Relaxed crystal structures

SnMoO5 (I-4m2), relaxed in r2SCAN+rVV10:
{"group": "I-4m2", "cell": {"a": 7.104, "c": 3.902}, "sites": [["Sn", "2a", 0, 0, 0], ["Mo", "2c", 0, 0.5, 0.25], ["O", "2b", 0, 0, 0.5], ["O", "8i", 0.2948, 0, 0.0038]]}

SnMoO5 (C2/c), relaxed in r2SCAN+rVV10:
{"group": "C2/c", "cell": {"a": 7.063, "b": 9.247, "c": 7.244, "beta": 111.35}, "sites": [["Sn", "4b", 0, 0.5, 0], ["Mo", "4e", 0, 0.1723, 0.25], ["O", "8f", 0.1946, 0.0657, 0.4206], ["O", "8f", 0.0989, 0.2899, 0.1174], ["O", "4e", 0, 0.5743, 0.25]]}

SnMoO5 (P21/c), relaxed in r2SCAN+rVV10:
{"group": "P2_1/n", "cell": {"a": 12.913, "b": 4.806, "c": 5.424, "beta": 102.65}, "sites": [["Mo", "4e", 0.1281, 0.2638, 0.2674], ["Sn", "4e", 0.1499, 0.7741, 0.7872], ["O", "4e", 0.0047, 0.0919, 0.2525], ["O", "4e", 0.1074, 0.5599, 0.4568], ["O", "4e", 0.1056, 0.4365, 0.9726], ["O", "4e", 0.2982, 0.4547, 0.3595], ["O", "4e", 0.2978, 0.598, 0.8862]]}

SnMoO5 (P-1), relaxed in r2SCAN+rVV10:
{"group": "P-1", "cell": {"a": 6.774, "b": 4.818, "c": 5.448, "alpha": 90.45, "beta": 102.71, "gamma": 108.67}, "sites": [["Mo", "2i", 0.2612, 0.3953, 0.2794], ["Sn", "2i", 0.2975, 0.9162, 0.778], ["O", "2i", 0.0141, 0.1014, 0.2521], ["O", "2i", 0.1984, 0.6628, 0.4501], ["O", "2i", 0.2243, 0.542, 0.9812], ["O", "2i", 0.5899, 0.7087, 0.3878], ["O", "2i", 0.5974, 0.8662, 0.8664]]}

SnMoO5 (P21/c), relaxed in r2SCAN+rVV10:
{"group": "P2_1/c", "cell": {"a": 12.989, "b": 4.739, "c": 5.582, "beta": 101.74}, "sites": [["Sn", "4e", 0.1048, 0.0067, 0.8907], ["Mo", "4e", 0.3218, -0.0094, 0.6526], ["O", "4e", 0.0428, 0.6877, 0.6584], ["O", "4e", 0.1695, 0.3192, 0.1248], ["O", "4e", 0.2497, 0.7078, 0.4352], ["O", "4e", 0.3535, 0.2792, 0.9279], ["O", "4e", 0.4331, 0.8153, 0.7651]]}

SnMoO5 (P21/c), relaxed in r2SCAN+rVV10:
{"group": "P2_1/c", "cell": {"a": 25.541, "b": 4.759, "c": 5.553, "beta": 89.73}, "sites": [["Sn", "4e", 0.0525, -0.0016, 0.8407], ["Sn", "4e", 0.157, 0.0058, 0.5202], ["Mo", "4e", 0.265, 0.9904, 0.1762], ["Mo", "4e", 0.4429, 0.0187, 0.679], ["O", "4e", 0.0207, 0.6861, 0.6397], ["O", "4e", 0.0837, 0.3134, 0.0413], ["O", "4e", 0.1259, 0.6861, 0.3193], ["O", "4e", 0.189, 0.3213, 0.7208], ["O", "4e", 0.2293, 0.7054, 0.995], ["O", "4e", 0.2805, 0.2818, 0.4337], ["O", "4e", 0.3208, 0.8195, 0.2363], ["O", "4e", 0.3851, 0.1731, 0.6357], ["O", "4e", 0.4304, 0.7219, 0.4185], ["O", "4e", 0.4777, 0.2968, 0.8636]]}

SnMoO5 (P-1), relaxed in r2SCAN+rVV10:
{"group": "P-1", "cell": {"a": 31.524, "b": 4.926, "c": 5.473, "alpha": 90.17, "beta": 91.15, "gamma": 94.08}, "sites": [["Mo", "2i", 0.0497, 0.316, 0.2306], ["Mo", "2i", 0.0678, 0.8232, 0.7464], ["Mo", "2i", 0.1671, 0.275, 0.2088], ["Mo", "2i", 0.1837, 0.7858, 0.7254], ["Mo", "2i", 0.2844, 0.4153, 0.1617], ["Sn", "2i", 0.2936, 0.914, 0.658], ["Sn", "2i", 0.3736, 0.9445, 1.0047], ["Sn", "2i", 0.3743, 0.4478, 0.4921], ["Sn", "2i", 0.4584, 0.9808, 0.3318], ["Sn", "2i", 0.4575, 0.4804, 0.8338], ["O", "2i", -0.0004, 0.1385, 0.2488], ["O", "2i", 0.0456, 0.5775, 0.4461], ["O", "2i", 0.0451, 0.4856, 0.9473], ["O", "2i", 0.0721, 0.9973, 0.0305], ["O", "2i", 0.0716, 0.0886, 0.5339], ["O", "2i", 0.1171, 0.4129, 0.2298], ["O", "2i", 0.1178, 0.6876, 0.7278], ["O", "2i", 0.1618, 0.0091, 0.4198], ["O", "2i", 0.1607, 0.1052, 0.924], ["O", "2i", 0.1891, 0.6193, 1.0076], ["O", "2i", 0.1892, 0.5249, 0.5133], ["O", "2i", 0.2341, 0.2324, 0.1988], ["O", "2i", 0.2317, -0.0044, 0.7048], ["O", "2i", 0.2735, 0.6943, 0.3584], ["O", "2i", 0.2767, 0.5732, 0.876], ["O", "2i", 0.3135, 0.1073, 0.982], ["O", "2i", 0.3141, 0.2413, 0.4608], ["O", "2i", 0.349, 0.6037, 0.1828], ["O", "2i", 0.352, 0.7686, 0.6823], ["O", "2i", 0.3976, 0.2777, 0.807], ["O", "2i", 0.399, 0.1349, 0.309], ["O", "2i", 0.4339, 0.6486, 0.5218], ["O", "2i", 0.4332, 0.7917, 0.0237], ["O", "2i", 0.4829, 0.3121, 0.1411], ["O", "2i", 0.4823, 0.1716, 0.6424]]}

SnMoO5 (Pbcn), relaxed in r2SCAN+rVV10:
{"group": "Pbcn", "cell": {"a": 23.508, "b": 5.718, "c": 5.043}, "sites": [["Sn", "8d", 0.301, 0.6769, 0.4352], ["Mo", "8d", 0.4068, 0.1792, 0.4336], ["O", "8d", 0.2539, 0.4043, 0.6079], ["O", "8d", 0.3476, 0.3765, 0.2783], ["O", "8d", 0.3546, 0.8847, 0.2419], ["O", "8d", 0.4414, 0.9058, 0.625], ["O", "8d", 0.4488, 0.3835, 0.563]]}

SnMoO5 (C2/m), relaxed in r2SCAN+rVV10:
{"group": "C2/m", "cell": {"a": 23.728, "b": 3.799, "c": 3.992, "beta": 88.17}, "sites": [["Sn", "4i", 0.0537, 0, 0.2376], ["Mo", "4i", 0.1683, 0.5, 0.3293], ["O", "4i", 0.0339, 0, 0.7436], ["O", "4i", 0.0777, 0.5, 0.245], ["O", "4i", 0.1465, 0, 0.2601], ["O", "4i", 0.1622, 0.5, 0.761], ["O", "4i", 0.2382, 0.5, 0.2485]]}

SnMoO5 (Cc), relaxed in r2SCAN+rVV10:
{"group": "Cc", "cell": {"a": 12.877, "b": 4.817, "c": 5.539, "beta": 106.09}, "sites": [["Mo", "4a", 0.13, 0.2391, 0.25], ["Sn", "4a", 0.8497, 0.2633, 0.2445], ["O", "4a", 0.0022, 0.1066, 0.2608], ["O", "4a", 0.0959, 0.5575, 0.4839], ["O", "4a", 0.8887, 0.6051, 0.0888], ["O", "4a", 0.2749, 0.41, 0.3916], ["O", "4a", 0.6856, 0.4314, 0.1364]]}

SnMoO5 (P21), relaxed in r2SCAN+rVV10:
{"group": "P2_1", "cell": {"a": 5.482, "b": 4.886, "c": 12.712, "beta": 102.17}, "sites": [["Sn", "2a", 0.1786, 0.0032, 0.2045], ["Sn", "2a", 0.2599, 0.5, 0.9985], ["Mo", "2a", 0.2334, 0.9153, 0.4823], ["Mo", "2a", 0.3148, 0.007, 0.7737], ["O", "2a", 0.0196, 0.1662, 0.7545], ["O", "2a", 0.0596, 0.2554, 0.5381], ["O", "2a", 0.0889, 0.8336, 0.0547], ["O", "2a", 0.1691, 0.6843, 0.846], ["O", "2a", 0.2051, 0.1117, 0.3611], ["O", "2a", 0.2974, 0.8414, 0.6467], ["O", "2a", 0.3531, 0.3218, 0.1515], ["O", "2a", 0.4044, 0.1647, 0.9369], ["O", "2a", 0.4318, 0.6503, 0.4627], ["O", "2a", 0.4969, 0.2932, 0.7465]]}
